Relaxed structures from a DFT study of the etch step HF(g) → F (on 1 Si) + H (on 1 N) (HF splitting its H-F bond, starting over Si and N) on bare β-Si3N4(0001)

They can include metastable forms and reference structures, such as a clean host or a free molecule. Learned potentials proposed many of the starting structures, and made any amorphous part.

A slab (FH19N60Si45), relaxed in r2SCAN+rVV10 with the first 60 atoms held:
125
Lattice="13.1581 0 0 -6.5791 11.3953 0 0 0 22.5" pbc="T T F"
H 10.907 0.976 6
H 6.859 1.361 6
H 1.971 1.461 6
H 4.328 4.775 6
H 0.28 5.159 6
H 8.55 5.26 6
H -2.251 8.573 6
H 6.859 8.958 6
H 1.971 9.058 6
H 4.546 1.866 6.36
H -0.657 2.727 6.36
H 9.269 3.005 6.359
H -2.033 5.664 6.36
H 5.922 6.525 6.36
H 2.689 6.803 6.359
H 4.546 9.463 6.36
H -0.657 10.323 6.36
H -3.89 10.602 6.359
N 8.772 0 7.197
Si 10.487 0.212 7.197
Si 7.731 1.379 7.197
Si 1.52 2.207 7.197
N -0.203 2.392 7.197
N 4.609 2.426 7.197
N 8.752 2.779 7.197
N 2.193 3.798 7.197
Si 3.908 4.011 7.197
Si 1.152 5.177 7.197
Si 8.099 6.006 7.197
N -1.97 6.225 7.197
N 6.376 6.191 7.197
N 2.173 6.577 7.197
N -4.386 7.597 7.197
Si -2.672 7.809 7.197
Si 7.731 8.975 7.197
Si 1.52 9.804 7.197
N -0.203 9.989 7.197
N 4.609 10.023 7.197
N -4.406 10.375 7.197
N 4.386 0 8.649
N 10.985 1.02 8.649
N 1.97 1.372 8.649
N 6.783 1.406 8.649
Si 5.059 1.591 8.649
Si -1.152 2.42 8.649
Si 9.251 3.586 8.649
N -2.193 3.799 8.649
N 4.406 4.818 8.649
N 0.203 5.205 8.649
N 8.549 5.171 8.649
Si -1.52 5.389 8.649
Si 5.427 6.218 8.649
Si 2.672 7.384 8.649
N 4.386 7.597 8.649
N -2.173 8.617 8.649
N 1.97 8.969 8.649
N 6.782 9.003 8.649
Si 5.059 9.188 8.649
Si -1.152 10.017 8.649
Si -3.908 11.183 8.649
Si 10.496 0.19 10.079
Si 7.747 1.405 10.072
Si 1.492 2.215 10.074
N -0.233 2.361 10.114
N 4.659 2.415 10.117
N 8.73 2.826 10.112
N 2.197 3.805 10.109
Si 3.926 3.982 10.073
Si 1.173 5.208 10.07
Si 8.068 6.004 10.071
N 6.348 6.148 10.111
N -1.916 6.218 10.119
N 2.159 6.626 10.114
N -4.382 7.595 10.112
Si -2.655 7.779 10.072
Si 7.744 8.993 10.07
Si 1.486 9.805 10.072
N -0.24 9.948 10.118
N 4.647 10.012 10.113
N -4.409 10.411 10.113
N 2.187 11.393 10.108
N 6.817 1.318 11.545
N 2.099 1.493 11.549
N 4.331 4.829 11.544
N 0.254 5.133 11.545
N 8.614 5.241 11.541
N 6.809 8.816 11.542
N 2.012 9.043 11.544
N 10.816 1.071 11.558
Si 5.088 1.582 11.643
Si -1.173 2.396 11.64
Si 9.255 3.607 11.634
N -2.189 3.795 11.586
Si -1.478 5.363 11.635
Si 5.409 6.208 11.633
Si 2.667 7.42 11.637
N 4.382 7.591 11.584
N -2.281 8.627 11.56
Si 5.073 9.17 11.633
Si -1.17 9.989 11.644
Si -3.892 11.228 11.611
N -2.187 11.387 11.62
F 13.104 0.011 11.744
H -5.98 11.102 12.41
Si 7.948 1.481 12.797
Si 1.361 2.41 12.782
Si 3.901 3.78 12.8
Si 1.389 5.284 12.798
Si 7.915 6.129 12.797
Si -2.675 7.537 12.796
Si -5.187 8.986 12.754
Si 1.323 9.951 12.8
Si 3.836 11.364 12.788
N -0.219 2.461 13.032
N 8.733 2.852 13.045
N 6.336 6.168 13.043
N 2.175 6.652 13.048
N 4.564 9.958 13.036
N -4.577 10.466 12.975
N 4.678 2.405 13.051
N -1.895 6.171 13.051
N -0.257 9.937 13.051
N 8.743 0.007 13.269
N 2.227 3.831 13.268
N -4.355 7.569 13.27

A slab (FH19N60Si45), relaxed in r2SCAN+rVV10 with the first 60 atoms held:
125
Lattice="13.1581 0 0 -6.5791 11.3953 0 0 0 22.5" pbc="T T F"
H 10.907 0.976 6
H 6.859 1.361 6
H 1.971 1.461 6
H 4.328 4.775 6
H 0.28 5.159 6
H 8.55 5.26 6
H -2.251 8.573 6
H 6.859 8.958 6
H 1.971 9.058 6
H 4.546 1.866 6.36
H -0.657 2.727 6.36
H 9.269 3.005 6.359
H -2.033 5.664 6.36
H 5.922 6.525 6.36
H 2.689 6.803 6.359
H 4.546 9.463 6.36
H -0.657 10.323 6.36
H -3.89 10.602 6.359
N 8.772 0 7.197
Si 10.487 0.212 7.197
Si 7.731 1.379 7.197
Si 1.52 2.207 7.197
N -0.203 2.392 7.197
N 4.609 2.426 7.197
N 8.752 2.779 7.197
N 2.193 3.798 7.197
Si 3.908 4.011 7.197
Si 1.152 5.177 7.197
Si 8.099 6.006 7.197
N -1.97 6.225 7.197
N 6.376 6.191 7.197
N 2.173 6.577 7.197
N -4.386 7.597 7.197
Si -2.672 7.809 7.197
Si 7.731 8.975 7.197
Si 1.52 9.804 7.197
N -0.203 9.989 7.197
N 4.609 10.023 7.197
N -4.406 10.375 7.197
N 4.386 0 8.649
N 10.985 1.02 8.649
N 1.97 1.372 8.649
N 6.783 1.406 8.649
Si 5.059 1.591 8.649
Si -1.152 2.42 8.649
Si 9.251 3.586 8.649
N -2.193 3.799 8.649
N 4.406 4.818 8.649
N 0.203 5.205 8.649
N 8.549 5.171 8.649
Si -1.52 5.389 8.649
Si 5.427 6.218 8.649
Si 2.672 7.384 8.649
N 4.386 7.597 8.649
N -2.173 8.617 8.649
N 1.97 8.969 8.649
N 6.782 9.003 8.649
Si 5.059 9.188 8.649
Si -1.152 10.017 8.649
Si -3.908 11.183 8.649
N 8.764 0.004 10.127
Si 10.483 0.171 10.056
Si 7.74 1.412 10.075
Si 1.497 2.217 10.075
N -0.23 2.416 10.108
N 4.662 2.421 10.113
N 8.742 2.821 10.117
N 2.195 3.808 10.11
Si 3.924 3.984 10.072
Si 1.167 5.206 10.072
Si 8.063 6.005 10.073
N 6.342 6.144 10.114
N -1.918 6.22 10.113
N 2.152 6.626 10.114
N -4.381 7.587 10.109
Si -2.657 7.784 10.071
Si 7.754 8.993 10.075
Si 1.484 9.8 10.075
N -0.236 9.952 10.116
N 4.607 9.987 10.11
N -4.375 10.388 10.106
F -6.498 11.343 11.209
H 12.391 0.289 11.505
N 10.952 1.011 11.549
N 6.812 1.329 11.545
N 2.108 1.49 11.546
N 4.315 4.825 11.546
N -2.261 8.62 11.549
N 6.816 8.814 11.546
N 4.389 0 11.595
Si 5.077 1.58 11.639
Si -1.165 2.477 11.628
Si 9.24 3.623 11.636
N -2.207 3.826 11.592
N 0.241 5.128 11.551
N 8.588 5.241 11.552
Si -1.49 5.399 11.638
Si 5.403 6.193 11.64
Si 2.663 7.41 11.638
N 4.378 7.581 11.594
N 2.015 9.039 11.55
Si 5.086 9.146 11.627
Si -1.183 9.999 11.639
Si -3.907 11.21 11.628
Si 7.94 1.468 12.797
Si 1.36 2.375 12.78
Si 3.889 3.771 12.801
Si 1.384 5.271 12.799
Si 7.892 6.154 12.8
Si -2.714 7.567 12.799
Si -5.204 9.044 12.783
Si 1.313 9.943 12.798
Si 3.84 11.357 12.802
N -0.224 2.398 13.014
N 8.783 2.806 13.034
N -1.922 6.201 13.049
N 2.171 6.639 13.048
N -0.264 9.967 13.049
N 4.643 9.993 13.017
N -4.389 10.399 13.023
N 4.679 2.404 13.052
N 6.314 6.136 13.054
N 2.21 3.811 13.269
N 8.768 7.582 13.268
N 2.173 11.391 13.263

A slab (FH19N60Si45), relaxed in r2SCAN+rVV10 with the first 60 atoms held:
125
Lattice="13.1581 0 0 -6.5791 11.3953 0 0 0 22.5" pbc="T T F"
H 10.907 0.976 6
H 6.859 1.361 6
H 1.971 1.461 6
H 4.328 4.775 6
H 0.28 5.159 6
H 8.55 5.26 6
H -2.251 8.573 6
H 6.859 8.958 6
H 1.971 9.058 6
H 4.546 1.866 6.36
H -0.657 2.727 6.36
H 9.269 3.005 6.359
H -2.033 5.664 6.36
H 5.922 6.525 6.36
H 2.689 6.803 6.359
H 4.546 9.463 6.36
H -0.657 10.323 6.36
H -3.89 10.602 6.359
N 8.772 0 7.197
Si 10.487 0.212 7.197
Si 7.731 1.379 7.197
Si 1.52 2.207 7.197
N -0.203 2.392 7.197
N 4.609 2.426 7.197
N 8.752 2.779 7.197
N 2.193 3.798 7.197
Si 3.908 4.011 7.197
Si 1.152 5.177 7.197
Si 8.099 6.006 7.197
N -1.97 6.225 7.197
N 6.376 6.191 7.197
N 2.173 6.577 7.197
N -4.386 7.597 7.197
Si -2.672 7.809 7.197
Si 7.731 8.975 7.197
Si 1.52 9.804 7.197
N -0.203 9.989 7.197
N 4.609 10.023 7.197
N -4.406 10.375 7.197
N 4.386 0 8.649
N 10.985 1.02 8.649
N 1.97 1.372 8.649
N 6.783 1.406 8.649
Si 5.059 1.591 8.649
Si -1.152 2.42 8.649
Si 9.251 3.586 8.649
N -2.193 3.799 8.649
N 4.406 4.818 8.649
N 0.203 5.205 8.649
N 8.549 5.171 8.649
Si -1.52 5.389 8.649
Si 5.427 6.218 8.649
Si 2.672 7.384 8.649
N 4.386 7.597 8.649
N -2.173 8.617 8.649
N 1.97 8.969 8.649
N 6.782 9.003 8.649
Si 5.059 9.188 8.649
Si -1.152 10.017 8.649
Si -3.908 11.183 8.649
N 8.773 0.001 10.117
Si 10.501 0.179 10.067
Si 7.746 1.405 10.073
Si 1.502 2.193 10.115
N -0.228 2.358 10.113
N 4.651 2.416 10.111
N 8.744 2.819 10.114
N 2.197 3.789 10.117
Si 3.922 3.983 10.072
Si 1.172 5.194 10.068
Si 8.064 6.006 10.073
N -1.929 6.212 10.112
N 6.345 6.156 10.113
N 2.155 6.618 10.109
N -4.386 7.595 10.121
Si -2.656 7.782 10.073
Si 7.748 9.003 10.073
Si 1.484 9.805 10.071
N -0.235 9.955 10.114
N 4.657 10.015 10.113
N -4.419 10.416 10.109
N 10.909 1.03 11.541
N 6.817 1.331 11.546
N 4.316 4.835 11.539
N 0.237 5.116 11.537
N 8.592 5.229 11.545
N -2.247 8.612 11.547
N 6.813 8.914 11.543
N 2.022 9.044 11.542
N 4.384 0.003 11.581
N 1.953 1.409 11.598
Si 5.078 1.582 11.635
Si -1.188 2.419 11.571
Si 9.243 3.611 11.636
N -2.194 3.802 11.61
Si -1.486 5.388 11.632
Si 5.397 6.204 11.632
Si 2.666 7.414 11.631
N 4.382 7.598 11.584
Si 5.084 9.169 11.633
Si -1.183 10.003 11.636
Si -3.911 11.201 11.639
Si 7.951 1.464 12.795
Si 3.859 3.783 12.794
Si 1.408 5.258 12.759
Si 7.898 6.135 12.799
Si -2.709 7.561 12.797
Si -5.2 9.024 12.791
Si 1.322 9.947 12.793
Si 3.859 11.357 12.778
N -0.212 2.373 12.988
N 4.651 2.413 13.025
N 8.776 2.814 13.043
N -1.925 6.186 13.044
N 6.319 6.171 13.039
N 2.161 6.644 13.03
N -0.256 9.978 13.04
N 4.648 9.992 13.035
N -4.335 10.34 13.016
Si 1.479 2.188 13.061
N 2.191 3.813 13.234
N 8.772 7.559 13.264
N 2.188 11.391 13.253
H -0.666 2.81 13.784
F 1.89 1.436 14.376
